Relaxed structures: InTi on amorphous SiO2

The learned potential PET-MAD made the oxide and the electrode by melting and quenching. DFT then relaxed the atoms toward forces of 0.1 eV/Å.

A periodic stack of oxide and electrode (In28O68Si34Ti28), relaxed in r2SCAN:
158
Lattice="10.5 0 0 0 10.5 0 0 0 26.6018" pbc="T T T"
Si 5.152 1.289 0.007
Si 2 7.529 0.118
O 6.277 7.887 0.179
O 3.719 1.938 0.327
O 1.536 5.976 0.254
Si 4.818 8.655 0.313
O 8.766 9.029 0.301
O 8.057 3.405 0.55
Si 2.538 2.772 1.046
Si 7.665 8.12 1.036
O 6.211 1.602 1.181
O 1.599 8.502 1.354
O 8.469 6.796 1.582
Si 7.561 2.317 1.724
O 1.523 1.825 1.866
O 4.463 8.843 1.871
O 8.661 1.161 2.089
O 3.185 3.845 2.087
O 7.133 8.893 2.342
Si 5.629 9.002 2.942
Si 1.334 9.084 2.871
O 10.255 9.58 2.867
Si 8.776 6.416 3.125
O 7.167 2.989 3.162
Si 9.331 0.356 3.364
Si 1.486 1.445 3.443
O 2.112 10.42 3.432
O 9.974 5.341 3.581
O 5.603 10.439 3.648
Si 3.294 3.839 3.716
O 7.399 5.919 3.822
O 1.928 7.867 3.789
O 5.39 7.779 3.938
O 10.459 1.364 4.002
O 2.302 2.624 4.226
O 4.777 3.427 4.18
O 9.412 7.528 4.198
O 2.967 5.346 4.258
Si 6.293 3.021 4.548
O 8.166 10.47 4.463
Si 6.59 0.085 4.94
Si 2.489 6.786 4.871
Si 10.113 6.248 5.004
O 6.354 1.618 5.393
Si 7.368 5.641 5.441
Si 5.327 7.852 5.544
O 6.868 4.119 5.591
O 1.075 6.416 5.669
O 3.715 7.454 5.779
O 6.009 9.345 5.908
O 8.915 5.766 6.024
O 6.32 6.698 6.115
In 2.859 3.349 8.869
In 5.613 4.849 8.987
In 0.047 2.233 9.074
In 3.319 8.233 9.097
In 8.267 5.91 9.273
In 3.591 0.464 9.447
In 7.843 3.103 10.232
In 0.745 7.236 10.364
In 6.794 0.229 10.567
Ti 3.572 5.901 10.633
Ti 4.994 2.53 10.773
In 8.433 8.303 10.914
In 0.232 10.258 10.907
In 1.116 4.277 11.015
In 5.576 7.963 11.229
In 2.271 1.796 11.887
Ti 6.231 5.02 12.002
Ti 9.369 5.592 12.183
Ti 9.814 2.289 12.266
In 2.586 8.814 12.255
Ti 4.622 0.285 12.458
Ti 3.736 4.235 12.739
Ti 6.491 2.312 12.792
Ti 1.561 6.17 13.022
Ti 10.234 8.271 13.211
In 8.397 10.474 13.222
Ti 4.299 6.753 13.466
Ti 7.674 6.954 13.561
Ti 1.22 0.335 14.045
Ti 0.911 3.498 14.008
Ti 6.123 8.963 14.243
In 8.329 4.047 14.299
Ti 3.949 2.152 14.488
Ti 5.538 4.525 14.815
Ti 2.027 8.06 15.006
Ti 6.618 1.314 15.108
Ti 2.738 5.24 15.133
Ti 10.231 6.304 15.071
Ti 3.816 10.073 15.235
In 9.682 1.667 15.437
Ti 8.631 8.812 15.572
Ti 4.47 7.104 16.18
In 7.282 6.353 16.37
Ti 2.154 1.444 16.451
Ti 0.402 9.736 16.725
In 0.67 4.145 16.879
Ti 4.835 1.315 17.123
In 5.943 9.225 17.206
In 3.839 3.894 17.282
In 6.869 3.366 17.354
In 8.114 0.488 17.606
In 1.912 6.881 17.563
Ti 3.013 9.615 17.869
In 9.602 7.639 18.122
In 0.088 1.734 18.432
In 8.982 4.921 18.648
O 3.179 9.795 20.138
O 3.044 2.144 20.526
O 4.397 4.601 20.559
O 7.599 0.462 20.676
O 4.839 7.332 20.681
O 9.648 9.076 20.817
Si 4.322 8.86 20.99
Si 2.704 0.659 21.066
O 5.53 2.299 21.132
O 1.115 0.449 21.222
O 5.368 10.093 21.166
Si 4.135 3.139 21.252
Si 6.262 0.924 21.495
Si 4.716 5.9 21.516
Si 8.337 9.788 21.524
Si 0.119 9.882 21.894
O 7.27 8.74 22.167
O 3.6 8.625 22.43
O 3.428 0.635 22.539
O 6.012 5.425 22.452
O 3.446 5.99 22.544
O 9.318 0.076 22.609
O 3.595 3.435 22.775
O 6.823 1.127 23.017
O 0.876 8.961 22.968
Si 3.798 9.842 23.479
Si 3.343 4.801 23.656
Si 6.648 8.646 23.685
O 5.364 9.665 23.93
Si 6.058 5.641 24.11
O 6.013 7.252 24.12
O 1.921 4.881 24.432
Si 7.17 1.661 24.505
O 8.163 2.938 24.491
O 8.012 8.836 24.513
Si 1.146 9.261 24.54
O 4.646 5.003 24.647
O 2.655 9.896 24.635
O 7.296 5.182 25.089
O 10.402 10.119 25.137
O 5.74 1.935 25.233
O 1.174 7.906 25.378
O 7.97 0.652 25.491
Si 8.845 9.809 25.492
O 9.934 4.648 25.641
Si 8.389 4.061 25.655
Si 1.073 4.771 25.839
O 3.594 7.751 26.354
O 4.97 10.187 26.409
O 1.615 3.423 26.512

A periodic stack of oxide and electrode (In28O68Si34Ti28), relaxed in r2SCAN:
158
Lattice="10.5 0 0 0 10.5 0 0 0 27.2527" pbc="T T T"
O 1.067 6.099 0.169
O 3.268 0.229 0.293
O 2.317 3.793 0.798
O 4.933 8.798 1.049
Si 6.327 8.005 1.192
O 9.679 7.77 1.283
Si 0.162 6.496 1.468
Si 3.885 9.926 1.528
O 7.478 9.071 1.559
O 9.813 5.134 1.731
O 1.329 1.551 2.121
Si 2.08 3.015 2.229
Si 8.937 8.88 2.225
O 2.634 9.11 2.161
O 9.703 10.306 2.171
O 6.168 6.864 2.368
O 4.616 0.53 2.467
O 9.537 2.525 2.614
O 1.093 6.975 2.721
Si 10.391 1.131 2.809
Si 10.017 4.054 2.929
O 3.457 2.773 3.034
O 3.621 6.794 3.071
Si 2.379 7.846 3.137
O 1.129 3.946 3.159
Si 5.105 7.189 3.546
Si 4.206 1.494 3.694
O 8.695 8.307 3.736
O 5.214 8.826 3.864
O 9.307 4.769 4.157
O 0.135 0.684 4.366
O 5.452 2.115 4.544
O 2.269 8.519 4.61
O 3.29 0.608 4.695
O 8.181 2.127 4.834
O 5.364 6.854 5.14
O 6.911 4.379 5.21
Si 6.712 2.739 5.298
Si 8.474 8.191 5.348
Si 8.433 4.986 5.483
Si 5.475 8.492 5.465
Si 2.843 9.768 5.492
O 8.503 6.599 5.793
Si 0.015 0.045 5.858
O 7.018 8.796 5.862
O 9.62 9.177 5.965
O 4.22 9.198 6.261
Si 8.687 2.337 6.415
O 1.539 10.216 6.378
O 9.123 3.931 6.575
O 9.791 1.216 6.78
O 7.074 2.3 6.882
In 3.897 3.247 9.071
In 2.768 6.138 9.063
In 0.235 4.473 9.605
In 0.345 7.879 9.624
In 1.366 1.797 9.878
Ti 3.354 8.937 9.852
In 6.709 1.701 10.138
In 9.227 0.086 10.221
In 8.025 7.359 10.41
In 8.026 4.179 10.6
In 5.104 6.796 10.783
Ti 4 0.888 10.878
Ti 6.128 9.582 11.022
Ti 1.372 10.052 11.417
Ti 2.56 4.305 11.451
Ti 5.269 3.735 11.662
In 1.864 7.216 12.003
Ti 9.874 5.733 12.202
In 10.407 2.863 12.408
Ti 9.576 8.543 12.462
Ti 3.797 9.317 12.668
Ti 2.51 1.732 12.945
Ti 7.269 5.967 12.858
In 8.344 0.637 12.954
Ti 5.472 0.984 13.242
Ti 7.376 3.303 13.275
Ti 4.198 6.268 13.443
In 6.714 8.586 13.701
Ti 0.572 10.46 13.877
Ti 1.548 4.827 13.957
In 4.281 3.491 14.256
Ti 9.27 7.054 14.704
Ti 9.062 4.596 14.751
Ti 1.839 7.639 14.8
Ti 9.923 2.118 15.112
In 3.184 10.456 15.204
Ti 6.233 5.534 15.368
Ti 8.96 9.799 15.396
Ti 4.638 7.932 15.598
Ti 3.385 5.602 15.916
Ti 1.979 2.739 16.019
In 6.073 0.167 16.112
In 7.372 2.792 16.288
Ti 0.626 5.303 16.503
In 0.669 0.359 17.027
In 7.303 8.096 17.15
In 10.349 8.073 17.192
In 4.794 3.41 17.322
In 8.357 5.418 17.552
Ti 10.096 3.002 17.848
In 2.605 7.563 17.769
In 3.49 0.933 17.962
Ti 5.308 6.217 18.065
In 8.275 0.642 18.211
In 2.426 4.564 18.492
In 4.943 9.097 18.737
O 10.294 3.033 20.021
O 2.09 2.054 20.997
O 5.669 5.592 20.985
O 4.582 0.873 21.191
Si 0.495 1.998 21.179
O 8.155 4.182 21.182
O 10.475 0.478 21.253
Si 9.761 4.071 21.262
O 10.221 8.225 21.284
O 10.355 5.552 21.58
Si 3.539 2.064 21.695
O 4.22 3.504 21.659
Si 7.14 5.339 21.721
O 8.022 6.685 21.838
Si 9.626 6.927 22.07
Si 10.366 9.62 22.138
O 10.418 3.011 22.338
Si 4.898 4.821 22.274
Si 4.536 0.207 22.695
O 3.825 9.258 22.82
O 6.363 4.698 23.04
O 8.986 9.643 23.027
O 1.19 9.502 23.072
O 3.464 1.395 23.2
O 3.812 5.481 23.25
O 5.922 0.281 23.517
O 9.769 7.291 23.68
Si 2.54 9.005 23.81
O 2.462 7.447 24.234
Si 8.852 8.541 24.246
O 7.413 7.852 24.53
O 10.094 1.515 24.6
Si 3.503 6.269 24.643
Si 6.036 0.372 25.146
O 4.908 6.939 25.116
O 2.828 9.854 25.143
O 7.523 0.915 25.54
O 9.303 9.479 25.518
Si 9.132 0.618 25.63
Si 6.171 7.833 25.58
O 4.747 1.22 25.668
O 2.845 5.259 25.749
O 5.782 9.393 25.741
O 2.045 1.726 25.833
Si 0.487 2.146 25.867
Si 3.238 0.654 26.01
O 0.585 3.762 26.098
Si 1.717 4.721 26.825
O 9.962 1.304 26.904
O 6.642 7.286 27.03

A periodic stack of oxide and electrode (In28O68Si34Ti28), relaxed in r2SCAN:
158
Lattice="10.5 0 0 0 10.5 0 0 0 27.6829" pbc="T T T"
O 3.691 7.356 0.101
Si 3.211 5.835 0.274
O 0.706 2.478 0.6
Si 1.623 9.952 0.611
O 1.627 5.904 0.686
Si 0.479 7.062 0.72
O 1.192 8.472 1.028
O 6.976 9.235 1
Si 4.244 3.343 1.413
O 4.032 4.97 1.394
O 9.818 6.939 1.837
O 1.662 0.419 1.906
Si 1.424 2.026 1.998
O 2.871 2.75 2.045
O 5.49 2.763 2.272
O 7.503 0.918 2.526
Si 7.175 9.801 2.471
O 8.387 8.886 3.137
O 5.647 9.693 3.072
Si 6.593 2.083 3.249
O 0.448 2.359 3.253
Si 9.461 7.639 3.251
O 7.4 3.308 3.937
O 0.409 8.008 3.952
Si 4.886 0.021 4.248
O 3.413 0.776 4.242
O 8.876 6.433 4.158
O 5.897 1.275 4.495
Si 0.157 2.779 4.806
O 0.176 4.418 4.822
O 4.832 5.34 5.16
O 2.434 6.421 5.187
Si 9.647 5.594 5.316
Si 1.183 7.49 5.294
O 4.658 9.351 5.333
O 9.177 2.43 5.491
Si 7.828 3.439 5.513
O 1.378 2.04 5.617
Si 2.908 1.47 5.661
O 3.879 2.748 5.935
O 1.857 8.814 5.925
O 8.436 4.841 6.07
Si 3.768 6.223 6.111
O 0.04 6.679 6.147
Si 4.86 4.008 6.173
O 6.382 3.418 6.34
Si 3.399 9.167 6.35
O 3.123 0.266 6.778
O 3.912 7.657 6.908
O 3.952 4.984 7.254
In 5.788 9.949 9.02
In 8.667 0.224 9.088
In 3.447 5.083 9.631
In 8.014 3.432 9.79
In 4.054 2.06 10.006
In 1.294 1.313 10.075
In 5.242 7.369 10.475
In 3.123 9.533 10.586
In 1.201 6.441 10.731
In 7.969 6.18 10.939
Ti 0.062 9.242 10.921
In 6.611 1.314 11.192
Ti 5.576 4.267 11.304
Ti 9.468 1.386 11.641
Ti 7.833 9.142 11.66
Ti 2.204 3.349 12.04
In 10.042 4.349 11.971
In 3.545 5.91 12.553
Ti 9.845 7.266 12.805
Ti 2.016 8.361 12.927
Ti 1.62 0.761 13.021
In 4.553 2.013 13.08
In 5.153 9.318 13.109
Ti 7.297 3.518 13.234
Ti 6.296 6.394 13.29
Ti 9.8 10.024 13.432
Ti 7.447 0.783 13.881
Ti 10.126 2.421 14.001
Ti 1.455 5.759 14.487
Ti 4.813 4.441 14.582
Ti 2.442 2.831 14.745
In 8.951 5.264 14.711
In 7.964 8.276 14.694
Ti 4.001 7.117 15.057
Ti 0.582 8.464 15.09
In 3.166 10.089 15.159
Ti 0.663 0.804 15.843
Ti 5.482 1.436 15.784
Ti 7.909 2.794 16.078
Ti 6.503 6.05 16.061
Ti 5.729 9.248 16.219
Ti 8.296 0.108 16.306
In 0.393 3.738 16.487
Ti 3.074 5.181 16.784
Ti 10.157 6.768 16.857
Ti 2.305 7.821 17.025
In 5.511 3.779 17.463
In 2.831 2.525 17.858
In 7.763 8.177 17.889
In 0.012 9.305 17.881
In 4.799 7.157 18.046
In 3.798 10.348 18.021
In 8.463 4.871 18.053
Ti 6.55 1.075 18.325
In 9.505 1.655 18.265
In 1.243 5.639 18.855
O 6.614 1.901 20.02
Si 10.014 1.522 20.734
O 0.278 2.946 21.085
O 0.535 0.286 21.194
Si 7.022 1.611 21.549
O 0.881 8.014 21.456
O 8.645 1.47 21.654
O 1.352 5.316 21.703
O 6.268 0.203 21.91
Si 0.597 9.486 22.157
Si 0.61 3.941 22.274
Si 1.382 6.793 22.423
O 6.53 2.68 22.717
O 9.596 9.376 22.743
O 2.845 7.206 22.99
O 9.785 4.446 23.097
O 4.506 9.196 23.288
O 1.817 9.605 23.259
Si 5.823 10.114 23.35
O 1.54 3.171 23.364
O 0.399 6.701 23.709
Si 3.06 8.642 23.744
O 7.121 9.256 23.847
Si 8.708 9.589 24.055
O 5.464 0.902 24.292
Si 6.056 2.428 24.259
Si 10.114 5.434 24.355
O 8.86 0.608 24.589
O 5.037 3.53 24.881
Si 1.332 3.196 24.974
O 8.818 5.993 25.126
O 9.337 8.617 25.164
O 0.639 4.63 25.334
O 7.253 2.46 25.352
O 3.024 8.436 25.356
O 0.394 2.051 25.576
O 2.716 2.861 25.688
Si 8.08 1.195 25.891
Si 8.956 7.337 26.039
Si 4.037 3.627 26.153
O 3.565 5.135 26.525
O 5.295 8.922 26.546
O 7.258 10.442 26.451
O 7.567 7.693 26.76
Si 3.751 8.632 26.793
O 10.213 7.058 26.998
Si 0.061 1.596 27.085
O 8.96 1.697 27.145
Si 6.782 9.07 27.109
O 0.53 0.056 27.265
O 4.539 2.926 27.54
O 3.071 9.877 27.577

A periodic stack of oxide and electrode (In28O68Si34Ti28), relaxed in r2SCAN:
158
Lattice="10.5 0 0 0 10.5 0 0 0 26.5447" pbc="T T T"
Si 1.266 2.116 0.114
Si 7.244 3.853 0.315
O 3.354 8.582 0.253
O 5.934 4.792 0.413
O 10.366 2.575 0.804
Si 4.45 5.229 0.874
O 8.556 4.54 0.962
O 8.181 8.867 1.079
O 2.41 2.05 1.228
O 7.016 2.484 1.155
O 0.598 5.033 1.435
Si 9.918 3.928 1.574
O 4.441 6.647 1.671
Si 3.363 7.857 1.719
O 3.862 4.127 1.891
O 1.894 7.271 2.051
O 4.799 1.664 2.199
Si 3.489 2.612 2.279
O 9.762 7.094 2.347
Si 0.679 6.307 2.438
Si 9.008 8.518 2.413
Si 6.31 2.108 2.553
O 10.165 9.592 2.754
O 3.727 8.925 2.871
O 9.741 3.671 3.178
O 7.164 0.953 3.32
O 6.22 3.39 3.579
O 7.923 8.65 3.611
O 0.866 1.109 3.713
O 2.934 2.628 3.799
O 0.833 5.647 3.927
O 7.296 6.118 3.872
Si 0.032 10.306 4.149
Si 4.264 9.118 4.382
Si 10.451 4.381 4.466
Si 7.036 7.635 4.466
O 4.63 0.176 4.63
O 5.528 8.134 4.593
Si 1.76 2.012 4.715
Si 7.798 0.926 4.827
O 9.215 0.261 4.943
Si 6.473 3.28 5.184
O 0.797 9.402 5.246
O 7.877 2.464 5.339
O 0.866 3.286 5.253
Si 7.85 5.667 5.369
O 9.309 4.995 5.452
O 3.2 8.842 5.562
O 5.283 2.411 5.848
O 6.803 0.208 5.908
O 2.236 0.991 5.895
O 7.691 7.204 5.94
Si 5.259 0.79 5.996
O 6.709 4.672 5.953
Si 2.05 9.83 6.244
O 4.613 0.362 7.394
In 1.432 4.336 8.533
In 3.381 6.451 8.53
In 7.708 0.097 8.682
In 9.741 2.248 8.723
In 5.578 8.506 8.818
In 2.261 9.402 8.893
In 0.183 7.061 9
Ti 4.67 1.026 9.184
In 6.739 3.004 9.215
In 6.37 5.863 9.621
Ti 4.019 3.73 9.731
Ti 1.858 1.778 9.92
Ti 8.162 8.143 10.077
Ti 10.146 10.23 10.062
Ti 0.093 3.546 11.244
Ti 8.302 1.541 11.278
In 2.06 5.727 11.291
Ti 4.092 7.923 11.276
Ti 6.302 9.943 11.305
Ti 3.269 0.052 11.562
Ti 1.231 8.633 11.667
Ti 5.467 2.186 11.76
Ti 7.594 4.22 11.829
In 9.584 6.363 11.814
Ti 2.666 2.957 12.239
In 4.846 5.136 12.191
Ti 6.785 7.321 12.337
Ti 0.455 0.939 12.388
Ti 8.967 9.477 12.412
Ti 5.009 9.121 13.577
Ti 7.099 0.784 13.666
Ti 2.915 7.1 13.686
In 9.212 2.765 13.761
Ti 0.718 4.813 13.772
Ti 1.909 9.931 14.148
In 4.208 1.333 14.202
Ti 6.296 3.556 14.167
In 0.011 7.699 14.359
Ti 1.495 2.168 14.688
In 8.3 5.522 14.813
Ti 5.536 6.48 14.768
In 7.64 8.641 14.809
In 3.559 4.325 14.865
Ti 9.971 0.355 15.313
In 3.762 8.469 16.171
In 7.757 2.244 16.356
In 1.895 6.154 16.396
Ti 2.32 0.43 16.561
In 10.445 3.45 16.674
In 5.262 0.593 16.876
Ti 5.87 4.433 16.922
In 0.565 8.794 17.106
In 6.525 7.428 17.294
In 8.051 9.942 17.35
In 3.241 2.937 17.353
In 9.539 6.225 17.556
O 6.129 4.486 18.746
Si 3.122 3.287 19.915
Si 6.098 4.043 20.304
O 2.153 2.01 20.497
O 7.322 2.968 20.536
O 4.619 3.412 20.614
O 1.999 4.356 20.609
O 10.025 3.118 20.738
Si 1.105 3.09 21.179
O 8.872 0.872 21.33
Si 8.64 2.489 21.349
O 6.324 5.335 21.288
O 10.331 9.055 21.358
O 8.424 6.934 21.466
Si 9.462 7.928 22.206
Si 7.178 6.256 22.301
Si 9.607 10.276 22.251
O 1.076 2.87 22.777
O 8.384 2.87 22.894
O 6.373 7.479 23.018
O 8.632 9.154 22.969
O 10.329 7.058 23.263
O 10.498 0.445 23.437
O 7.788 5.364 23.497
O 2.091 4.954 23.822
Si 8.441 3.995 24.043
Si 1.028 3.768 24.1
O 4.682 9.252 24.331
O 10 4.229 24.404
O 3.002 7.29 24.439
Si 6.037 8.285 24.383
Si 0.091 7.449 24.827
O 0.842 8.885 24.834
Si 0.227 10.366 24.953
Si 2.422 5.927 25.054
O 7.122 9.158 25.157
O 7.584 3.505 25.317
Si 3.971 8.185 25.355
O 1.611 3.125 25.453
O 5.361 7.29 25.511
O 0.967 6.373 25.638
O 9.183 7.612 25.592
O 9.321 10.294 25.74
O 1.202 0.7 25.902
Si 8.435 8.983 26.039
O 3.407 5.331 26.175

A periodic stack of oxide and electrode (In28O68Si34Ti28), relaxed in r2SCAN:
158
Lattice="10.5 0 0 0 10.5 0 0 0 27.3091" pbc="T T T"
O 2.404 6.548 -0.001
Si 0.96 0.643 0.161
O 5.9 4.662 0.394
Si 0.928 6.326 0.6
O 1.569 2.056 0.778
Si 0.606 3.382 0.944
O 4.832 8.351 1.109
O 7.717 9.813 1.081
O 1.109 4.868 1.301
O 1.141 9.985 1.277
O 0.509 7.446 1.702
Si 5.785 5.384 1.825
O 7.013 6.513 1.977
O 9.983 3.09 2.094
O 4.308 6.012 2.05
Si 1.235 8.758 2.341
Si 4.199 7.614 2.399
O 6.442 0.885 2.581
Si 7.699 10.323 2.584
O 2.735 8.243 2.668
O 9.166 0.447 2.92
O 6.353 4.587 3.167
O 9.002 5.227 3.354
Si 7.497 5.783 3.382
Si 9.75 3.815 3.529
O 5.071 7.786 3.73
O 7.398 9.166 3.683
O 0.543 9.328 3.713
Si 5.645 1.1 3.953
Si 10.315 0.247 4.062
O 4.477 2.216 4.134
O 0.982 1.416 4.202
O 0.699 4.023 4.243
Si 6.424 8.164 4.535
O 5.021 10.215 4.528
O 8.896 2.888 4.555
O 7.29 6.766 4.642
O 6.806 1.503 5.009
Si 1.169 2.764 5.154
O 9.487 0.418 5.479
Si 3.978 2.282 5.705
O 2.623 3.145 5.737
Si 9.184 1.986 5.895
O 6.037 8.587 6.072
Si 4.732 9.967 6.173
O 3.643 0.817 6.272
O 0.129 2.566 6.41
Si 6.516 1.733 6.586
O 5.268 2.819 6.624
O 8.029 2.147 7.048
O 5.973 0.293 7.124
In 2.853 8.592 7.34
In 10.462 8.372 7.875
In 6.766 8.692 8.252
In 10.465 5.27 8.439
In 3.085 6.106 8.794
In 1.556 0.153 9.263
In 1.792 3.273 9.354
In 5.023 3.09 9.663
Ti 8.733 7.015 9.802
In 4.293 9.705 9.827
In 6.044 5.718 10.316
In 8.363 3.507 10.48
In 6.66 1.024 10.583
In 0.981 7.561 10.631
In 9.444 10.013 10.676
Ti 6.987 8.567 11.01
Ti 3.421 4.745 11.246
Ti 0.501 1.798 11.347
Ti 3.142 1.603 11.389
Ti 0.168 4.965 11.456
In 4.342 7.615 11.835
Ti 1.941 9.661 12.264
Ti 8.067 5.931 12.35
Ti 4.931 10.36 12.663
Ti 4.998 2.625 12.875
Ti 9.497 8.221 13.005
Ti 2.028 6.548 13.12
Ti 7.816 0.506 13.223
Ti 2.094 3.713 13.244
In 9.523 3.181 13.359
Ti 4.638 5.554 13.717
Ti 6.663 8.526 13.678
Ti 0.072 0.525 13.829
Ti 2.886 1.001 14.067
Ti 10.302 5.809 14.305
In 6.95 3.908 14.51
Ti 4 8.082 14.703
Ti 1.31 8.719 14.86
Ti 7.815 6.668 15.031
Ti 5.852 0.675 15.117
Ti 8.694 9.576 15.393
Ti 2.445 5.867 15.623
In 3.967 3.29 15.657
Ti 8.635 1.842 15.762
In 0.828 3.173 15.833
Ti 5.301 5.831 16.433
Ti 8.919 4.677 16.516
In 6.173 8.591 16.534
In 3.35 10.468 16.624
In 0.389 0.322 16.731
In 10.358 7.247 16.836
In 6.494 3.207 17.354
In 3.22 7.675 17.594
In 7.438 0.404 17.821
In 7.656 6.656 18.076
In 5.002 9.748 19.118
O 9.06 4.468 20.446
O 0.944 5.825 20.794
O 0.999 3.091 20.855
Si 0.105 4.435 21.079
O 2.17 0.669 21.81
O 2.195 8.305 21.837
Si 8.463 4.823 21.977
Si 1.625 6.736 22.013
Si 1.273 2.039 22.092
O 8.355 6.441 22.086
O 9.293 8.883 22.164
O 10.281 1.305 22.287
O 7.128 4.114 22.548
O 2.766 5.689 22.539
O 9.934 4.389 22.619
Si 2.073 9.75 22.667
Si 9.763 10.326 22.836
Si 9.346 7.423 22.927
O 0.39 6.943 23.017
O 2.057 3.075 23.181
O 4.569 3.872 23.396
Si 3.022 4.402 23.529
O 0.657 9.804 23.503
O 8.369 0.144 23.568
Si 6.136 3.595 23.757
O 3.134 9.928 23.875
O 6.47 2.006 24.001
O 8.877 7.242 24.462
Si 7.749 1.202 24.598
O 8.954 2.252 24.924
O 2.801 5.159 24.991
O 6.474 4.361 25.129
O 2.247 7.923 25.178
Si 2.697 9.501 25.388
Si 2.967 6.577 25.797
O 7.471 0.379 25.967
O 4.532 6.957 26.038
O 1.654 0.04 26.113
Si 9.043 7.023 26.056
O 4.023 9.541 26.298
O 6.473 8.568 26.395
Si 9.277 2.48 26.489
Si 7.097 4.551 26.607
O 7.951 5.925 26.553
O 10.434 6.425 26.637
O 8.983 8.564 26.585
O 10.455 3.542 26.766
Si 4.96 8.33 26.812
Si 7.696 9.512 26.83
O 9.894 1.07 27.119
O 7.932 3.215 27.061

A periodic stack of oxide and electrode (In28O68Si34Ti28), relaxed in r2SCAN:
158
Lattice="10.5 0 0 0 10.5 0 0 0 25.3299" pbc="T T T"
Si 7.12 5.176 0.305
Si 4.37 6.309 0.444
O 9.519 2.957 0.495
O 3.498 4.977 0.826
Si 4.562 0.607 0.93
O 5.878 5.994 0.878
O 5.914 10.171 0.904
Si 0.862 7.469 0.951
O 9.745 7.648 1.008
O 8.498 10.34 0.977
O 1.135 5.878 1.063
O 1.457 3.204 1.32
O 3.928 7.604 1.279
O 3.285 10.181 1.267
O 8.293 5.353 1.418
Si 2.094 4.694 1.58
Si 10.46 2.71 1.787
Si 8.907 6.709 2.032
O 4.647 1.76 2.082
O 1.626 8.322 2.124
Si 3.186 8.79 2.064
O 10.312 1.152 2.316
Si 8.817 0.453 2.435
O 7.862 1.73 2.676
O 7.714 7.552 2.721
O 9.974 3.7 2.97
O 10.041 6.421 3.14
O 2.211 4.752 3.2
O 6.15 3.592 3.395
Si 4.962 2.419 3.544
O 3.951 9.119 3.48
O 8.474 9.877 3.627
Si 7.262 2.493 3.965
O 3.99 6.627 3.965
Si 7.825 8.426 4.079
O 3.595 2.825 4.311
O 6.007 1.527 4.498
Si 4.654 8.055 4.494
Si 9.956 3.72 4.589
Si 2.39 3.884 4.565
O 6.257 8.361 4.65
Si 10.174 6.663 4.721
O 8.523 2.938 4.918
O 0.968 3.166 4.973
O 1.242 7.07 5.017
O 8.964 7.734 5.068
Si 2.813 6.596 5.163
O 9.841 5.176 5.311
O 2.772 5.043 5.666
O 3.685 7.867 5.891
In 8.896 0.654 7.298
In 7.72 4.758 7.952
In 3.111 8.991 8.12
In 6.394 9.75 8.27
In 1.281 0.876 8.634
In 5.579 6.563 8.643
In 0.285 8.385 8.563
In 1.825 3.766 9.028
In 6.886 2.064 9.117
In 4.654 3.97 9.184
Ti 9.639 2.839 9.32
In 10.304 5.735 9.455
Ti 4.165 0.884 9.724
Ti 9.289 10.427 10.086
Ti 3 6.42 10.435
In 7.562 7.78 10.409
Ti 4.741 8.689 10.357
Ti 7.951 4.734 10.932
Ti 2.16 9.289 10.851
Ti 6.545 0.053 11.242
Ti 10.138 8.102 11.311
Ti 0.774 1.268 11.463
Ti 8.62 2.074 11.628
In 2.86 3.214 11.704
In 5.713 2.792 11.755
Ti 5.584 5.924 11.832
Ti 0.064 4.184 11.958
Ti 3.945 0.266 12.311
In 1.413 6.688 12.738
Ti 3.953 7.907 12.785
Ti 9.264 10.216 12.929
Ti 8.742 6.308 13.072
Ti 6.713 8.691 13.075
Ti 3.805 5.055 13.697
In 1.596 9.801 13.696
Ti 7.018 1.111 13.831
Ti 6.956 4.254 13.771
Ti 1.438 2.41 14.08
Ti 9.368 2.802 14.077
In 4.429 2.268 14.48
Ti 5.933 6.799 14.503
Ti 0.49 5.108 14.715
Ti 9.891 8.022 14.836
Ti 4.649 9.772 14.789
In 2.806 7.256 15.439
Ti 10.025 0.339 15.542
In 7.488 9.281 15.711
In 8.415 5.614 15.858
In 2.736 4.17 16.377
In 5.588 4.405 16.382
In 2.398 0.89 16.53
In 7.779 2.342 16.463
In 0.103 2.949 16.692
In 5.486 0.837 17.037
In 0.997 8.94 17.151
In 0.561 6.186 17.542
O 8.072 10.182 19.557
O 9.954 1.557 19.848
O 2.332 1.866 20.001
O 7.217 7.349 19.997
O 4.954 2.59 20.247
O 7.514 2.367 20.28
Si 8.488 1.072 20.397
Si 7.61 8.863 20.444
O 1.933 5.748 20.535
Si 0.813 1.933 20.642
O 6.392 4.819 20.67
Si 6.292 3.208 20.943
Si 3.601 2.173 21.018
Si 7.024 6.22 21.22
O 0.643 3.455 21.251
O 6.548 9.563 21.52
Si 1.865 4.472 21.611
O 8.75 8.684 21.64
O 0.902 0.785 21.756
O 3.148 3.513 21.827
Si 2.165 6.793 21.804
O 3.658 7.371 21.756
O 8.461 5.776 21.865
O 8.479 0.706 22.014
O 3.933 0.965 22.05
O 1.21 8.044 22.161
O 6.109 6.992 22.333
Si 7.873 9.768 22.526
O 6.132 2.963 22.563
O 1.898 5.541 22.867
Si 4.731 7.627 22.937
Si 0.84 0.584 23.332
O 8.507 2.963 23.398
Si 9.031 5.858 23.387
O 4.571 9.206 23.398
Si 3.827 0.165 23.457
O 9.706 7.27 23.637
Si 0.407 8.298 23.553
O 10.345 9.835 23.658
O 2.26 0.014 23.813
O 0.464 2.036 23.947
Si 7.001 2.745 23.91
O 10.119 4.724 23.871
O 7.543 9.408 24.061
O 4.34 6.698 24.209
Si 9.846 3.169 24.252
O 7.708 5.838 24.299
O 6.992 1.281 24.539
O 4.368 1.081 24.71
O 1.363 8.015 24.842
O 6.632 3.703 25.172
Si 7.234 10.405 25.313
